Relaxed structures: P4/nmm SrHCl(001) on P63/mmc MoSe2(0001)

5 cells of SrHCl(001) on 9 of MoSe2(0001), with [110] along [1-100]; the film is strained by +3.1% and −0.8% in the plane and −1.1% along its normal. The learned potential PET-MAD placed the film on the substrate, for up to three pairs of terminations. DFT then relaxed up to 6 Å on each side of the interface, with the rest of the substrate held and the rest of the film rigid, and the same atoms of each slab alone.

The interface (30 Cl, 30 H, 36 Mo, 72 Se and 30 Sr atoms), relaxed in r2SCAN+rVV10:
198
Lattice="0 5.733 0 -14.8948 -2.8665 0 0 0 60.48" pbc="T T F"
Se -13.235 -1.911 7.915
Se -14.89 0.955 7.915
Se -11.58 0.955 7.915
Se -8.27 0.955 7.915
Se -4.96 0.955 7.915
Se -1.65 0.955 7.915
Se -9.925 3.822 7.915
Se -6.615 3.822 7.915
Se -3.305 3.822 7.915
Mo -14.892 -0.956 9.569
Mo -11.582 -0.956 9.569
Mo -8.272 -0.956 9.569
Mo -13.237 1.91 9.569
Mo -9.927 1.91 9.569
Mo -6.617 1.91 9.569
Mo -3.307 1.91 9.569
Mo -4.962 4.777 9.569
Mo -1.652 4.777 9.569
Se -13.237 -1.913 11.218
Se -14.892 0.954 11.218
Se -11.582 0.954 11.218
Se -8.273 0.954 11.218
Se -4.963 0.954 11.218
Se -1.653 0.954 11.218
Se -9.928 3.821 11.218
Se -6.617 3.821 11.218
Se -3.308 3.82 11.218
Se -11.585 -0.955 14.503
Se -8.275 -0.956 14.503
Se -4.965 -0.956 14.503
Se -13.24 1.911 14.503
Se -9.93 1.911 14.503
Se -6.62 1.911 14.503
Se -3.31 1.911 14.503
Se 0 1.911 14.503
Se -1.655 4.777 14.503
Mo -13.24 -1.911 16.162
Mo -9.93 -1.911 16.162
Mo -11.585 0.955 16.162
Mo -8.275 0.955 16.162
Mo -4.965 0.955 16.162
Mo -1.655 0.955 16.162
Mo -6.62 3.822 16.162
Mo -3.31 3.822 16.162
Mo 0 3.822 16.162
Se -11.585 -0.955 17.822
Se -8.275 -0.956 17.822
Se -4.965 -0.956 17.822
Se -13.24 1.911 17.822
Se -9.93 1.911 17.822
Se -6.62 1.911 17.822
Se -3.31 1.911 17.822
Se 0 1.911 17.822
Se -1.655 4.777 17.822
Se -13.24 -1.911 21.066
Se -9.93 -1.911 21.066
Se -11.585 0.955 21.066
Se -8.275 0.955 21.066
Se -4.965 0.955 21.066
Se -1.655 0.955 21.066
Se -6.62 3.822 21.066
Se -3.31 3.822 21.066
Se 0 3.822 21.066
Mo -11.585 -0.955 22.725
Mo -8.275 -0.956 22.725
Mo -4.965 -0.956 22.725
Mo -13.24 1.911 22.725
Mo -9.93 1.911 22.725
Mo -6.62 1.911 22.725
Mo -3.31 1.911 22.725
Mo 0 1.911 22.725
Mo -1.655 4.777 22.725
Se -13.24 -1.911 24.384
Se -9.93 -1.911 24.384
Se -11.585 0.955 24.384
Se -8.275 0.955 24.384
Se -4.965 0.955 24.384
Se -1.655 0.955 24.384
Se -6.62 3.822 24.384
Se -3.31 3.822 24.384
Se 0 3.822 24.384
Se -11.589 -0.94 27.586
Se -8.277 -0.935 27.582
Se -4.966 -0.94 27.586
Se -13.237 1.928 27.584
Se -9.936 1.93 27.582
Se -6.619 1.93 27.582
Se -3.317 1.928 27.584
Se 0 1.931 27.581
Se -1.659 4.797 27.581
Mo -13.244 -1.896 29.241
Mo -9.932 -1.893 29.239
Mo -11.585 0.969 29.244
Mo -8.277 0.98 29.233
Mo -4.969 0.969 29.244
Mo -1.659 0.978 29.233
Mo -6.622 3.84 29.239
Mo -3.31 3.837 29.241
Mo -0.001 3.845 29.233
Se -11.59 -0.95 30.896
Se -8.277 -0.922 30.887
Se -4.965 -0.95 30.896
Se -13.239 1.922 30.896
Se -9.931 1.932 30.895
Se -6.624 1.931 30.896
Se -3.315 1.922 30.896
Se -0.006 1.941 30.888
Se -1.654 4.807 30.888
Cl -14.225 -2.325 34.074
Cl -11.249 0.569 34.073
Cl -5.288 0.569 34.073
Cl -8.269 3.391 34.069
Cl -2.313 3.408 34.074
Sr -14.226 0.551 35.124
Sr -8.269 0.55 35.123
Sr -2.312 0.551 35.124
Sr -11.247 3.42 35.123
Sr -5.29 3.42 35.123
H -12.736 -0.88 36.488
H -9.758 -0.881 36.486
H -6.78 -0.881 36.485
H -12.737 1.986 36.491
H -9.758 1.985 36.492
H -6.779 1.985 36.492
H -3.8 1.986 36.491
H -0.821 1.984 36.489
H -3.801 4.853 36.488
H -0.822 4.851 36.489
Sr -14.227 -2.314 37.868
Sr -11.248 0.553 37.869
Sr -5.29 0.553 37.868
Sr -8.269 3.418 37.868
Sr -2.311 3.419 37.868
Cl -14.227 0.553 38.882
Cl -8.269 0.553 38.882
Cl -2.311 0.553 38.882
Cl -11.248 3.419 38.882
Cl -5.29 3.419 38.882
Cl -14.224 -2.312 40.924
Cl -11.245 0.554 40.924
Cl -5.287 0.554 40.924
Cl -8.266 3.421 40.924
Cl -2.308 3.42 40.924
Sr -14.226 0.553 41.944
Sr -8.268 0.553 41.944
Sr -2.311 0.553 41.944
Sr -11.247 3.42 41.944
Sr -5.289 3.42 41.944
H -12.739 -0.88 43.335
H -9.757 -0.881 43.334
H -6.781 -0.88 43.335
H -12.736 1.986 43.334
H -9.76 1.986 43.335
H -6.778 1.986 43.334
H -3.802 1.986 43.335
H -0.82 1.986 43.334
H -3.799 4.852 43.334
H -0.823 4.853 43.335
Sr -14.227 -2.314 44.725
Sr -11.248 0.553 44.725
Sr -5.29 0.553 44.725
Sr -8.269 3.419 44.725
Sr -2.311 3.419 44.725
Cl -14.227 0.553 45.745
Cl -8.269 0.553 45.745
Cl -2.311 0.553 45.745
Cl -11.248 3.419 45.745
Cl -5.29 3.419 45.745
Cl -14.224 -2.312 47.788
Cl -11.245 0.554 47.788
Cl -5.287 0.554 47.788
Cl -8.266 3.421 47.788
Cl -2.308 3.42 47.788
Sr -14.237 0.554 48.823
Sr -8.279 0.554 48.823
Sr -2.321 0.554 48.823
Sr -11.258 3.421 48.823
Sr -5.3 3.421 48.823
H -12.744 -0.88 50.197
H -9.767 -0.881 50.197
H -6.786 -0.88 50.197
H -12.746 1.986 50.197
H -9.765 1.986 50.197
H -6.788 1.986 50.197
H -3.807 1.986 50.197
H -0.83 1.986 50.197
H -3.809 4.853 50.197
H -0.828 4.853 50.197
Sr -14.232 -2.314 51.577
Sr -11.253 0.553 51.577
Sr -5.295 0.553 51.577
Sr -8.274 3.419 51.577
Sr -2.316 3.419 51.577
Cl -14.231 0.556 52.674
Cl -8.273 0.555 52.674
Cl -2.315 0.555 52.674
Cl -11.252 3.422 52.674
Cl -5.294 3.422 52.674

The strained slab of P4/nmm SrHCl(001) alone (30 Cl, 30 H and 30 Sr atoms), relaxed in r2SCAN+rVV10:
90
Lattice="0 5.733 0 -14.8948 -2.8665 0 0 0 32" pbc="T T F"
Cl -14.225 -2.298 6.681
Cl -11.246 0.568 6.681
Cl -5.289 0.568 6.68
Cl -8.265 3.434 6.681
Cl -2.309 3.435 6.68
Sr -14.226 0.567 7.767
Sr -8.267 0.568 7.766
Sr -2.31 0.568 7.766
Sr -11.248 3.434 7.766
Sr -5.29 3.434 7.765
H -12.736 -0.866 9.144
H -9.757 -0.867 9.143
H -6.778 -0.866 9.143
H -12.736 2 9.144
H -9.757 2.001 9.143
H -6.778 2 9.143
H -3.8 2.001 9.143
H -0.82 2 9.144
H -3.799 4.867 9.143
H -0.82 4.867 9.144
Sr -14.226 -2.3 10.524
Sr -11.246 0.566 10.523
Sr -5.288 0.567 10.523
Sr -8.267 3.432 10.523
Sr -2.31 3.433 10.523
Cl -14.225 0.565 11.545
Cl -8.267 0.565 11.545
Cl -2.309 0.565 11.545
Cl -11.246 3.432 11.545
Cl -5.288 3.432 11.545
Cl -14.222 -2.3 13.588
Cl -11.244 0.566 13.588
Cl -5.285 0.566 13.588
Cl -8.264 3.433 13.588
Cl -2.307 3.433 13.588
Sr -14.225 0.566 14.607
Sr -8.267 0.566 14.607
Sr -2.309 0.566 14.607
Sr -11.246 3.432 14.607
Sr -5.288 3.432 14.607
H -12.738 -0.868 15.999
H -9.756 -0.868 15.997
H -6.78 -0.868 15.999
H -12.735 1.998 15.997
H -9.759 1.998 15.999
H -6.777 1.998 15.997
H -3.801 1.998 15.999
H -0.819 1.998 15.997
H -3.798 4.865 15.997
H -0.822 4.865 15.999
Sr -14.226 -2.301 17.389
Sr -11.247 0.565 17.389
Sr -5.289 0.565 17.389
Sr -8.268 3.432 17.389
Sr -2.31 3.432 17.389
Cl -14.225 0.565 18.409
Cl -8.267 0.565 18.409
Cl -2.309 0.565 18.409
Cl -11.246 3.432 18.409
Cl -5.288 3.432 18.409
Cl -14.222 -2.3 20.451
Cl -11.244 0.566 20.451
Cl -5.285 0.566 20.451
Cl -8.264 3.433 20.451
Cl -2.307 3.433 20.451
Sr -14.236 0.566 21.487
Sr -8.278 0.566 21.487
Sr -2.32 0.566 21.487
Sr -11.257 3.433 21.487
Sr -5.299 3.433 21.487
H -12.742 -0.868 22.861
H -9.765 -0.868 22.861
H -6.784 -0.868 22.861
H -12.744 1.998 22.861
H -9.763 1.998 22.861
H -6.786 1.998 22.861
H -3.805 1.998 22.861
H -0.828 1.998 22.861
H -3.807 4.865 22.861
H -0.826 4.865 22.861
Sr -14.23 -2.301 24.241
Sr -11.251 0.565 24.241
Sr -5.293 0.565 24.241
Sr -8.272 3.432 24.241
Sr -2.314 3.432 24.241
Cl -14.229 0.568 25.338
Cl -8.272 0.568 25.338
Cl -2.313 0.568 25.338
Cl -11.25 3.434 25.338
Cl -5.293 3.434 25.338
